Relaxed surfaces of Sr2ZrO4 (Pbca)

Miller indices refer to the conventional cell with roughly a = 5.8 Å, b = 5.8 Å, c = 12.7 Å. A slab's termination, or an adsorbate's site, needn't be the most stable one. Unless it was free, the lattice is the bulk crystal's, which may come from another functional.

A (001) slab (16 O, 8 Sr and 4 Zr atoms), relaxed in r2SCAN:
28
Lattice="5.7922 0 0 0 5.8482 0 0 0 25.9356" pbc="T T F"
O 2.73 0.374 7.72
O 5.626 2.55 7.72
Sr 0.211 0.139 7.859
Sr 3.107 2.785 7.859
O 1.734 4.101 9.502
O 4.63 4.671 9.502
Zr 0.013 2.93 9.742
Zr 2.909 5.842 9.742
O 1.158 1.18 9.98
O 4.054 1.744 9.98
Sr 2.743 3.002 11.703
Sr 5.639 5.77 11.703
O 0.101 3.262 11.838
O 2.997 5.51 11.838
O 0.101 0.338 14.097
O 2.997 2.586 14.097
Sr 2.743 0.078 14.232
Sr 5.639 2.846 14.232
O 1.158 4.104 15.955
O 4.054 4.668 15.955
Zr 0.013 0.006 16.194
Zr 2.909 2.918 16.194
O 1.734 1.177 16.433
O 4.63 1.747 16.433
Sr 0.211 3.063 18.077
Sr 3.107 5.709 18.077
O 2.73 3.299 18.216
O 5.626 5.474 18.216

A (010) slab (32 O, 16 Sr and 8 Zr atoms), relaxed in r2SCAN:
56
Lattice="5.8482 0 0 0 12.7582 0 0 0 26.5685" pbc="T T F"
O 1.83 0.101 7.943
O 4.754 6.278 7.943
Zr 0.194 0.07 8.992
O 5.475 2.042 9.035
O 2.551 4.337 9.035
Zr 3.118 6.309 8.992
Sr 5.7 8.319 9.026
Sr 2.776 10.819 9.026
Sr 3.025 1.944 9.077
Sr 0.101 4.436 9.077
O 3.095 8.411 9.157
O 0.171 10.726 9.157
O 1.171 6.553 10.103
O 4.095 12.584 10.103
O 1.194 0.222 10.7
O 4.118 6.157 10.7
Zr 2.977 0.006 11.826
O 3.225 2.085 11.798
O 0.301 4.295 11.798
Zr 0.053 6.373 11.826
Sr 2.997 8.276 11.752
O 5.535 8.456 11.841
O 2.611 10.682 11.841
Sr 0.073 10.861 11.752
Sr 5.751 1.926 11.951
Sr 2.827 4.453 11.951
O 1.688 6.571 13.059
O 4.612 12.566 13.059
O 1.688 0.192 13.51
O 4.612 6.187 13.51
Sr 5.751 8.305 14.617
Sr 2.827 10.832 14.617
O 5.535 2.077 14.727
O 2.611 4.303 14.727
Zr 2.977 6.385 14.742
Zr 0.053 12.752 14.742
Sr 2.997 1.897 14.816
Sr 0.073 4.482 14.816
O 3.225 8.464 14.771
O 0.301 10.674 14.771
O 1.194 6.601 15.868
O 4.118 12.536 15.868
O 1.171 0.174 16.465
O 4.095 6.205 16.465
O 3.095 2.032 17.411
O 0.171 4.347 17.411
Sr 5.7 1.94 17.542
Sr 2.776 4.439 17.542
Sr 3.025 8.323 17.491
O 5.475 8.421 17.534
O 2.551 10.716 17.534
Sr 0.101 10.815 17.491
Zr 0.194 6.449 17.577
Zr 3.118 12.688 17.577
O 1.83 6.48 18.625
O 4.754 12.658 18.625
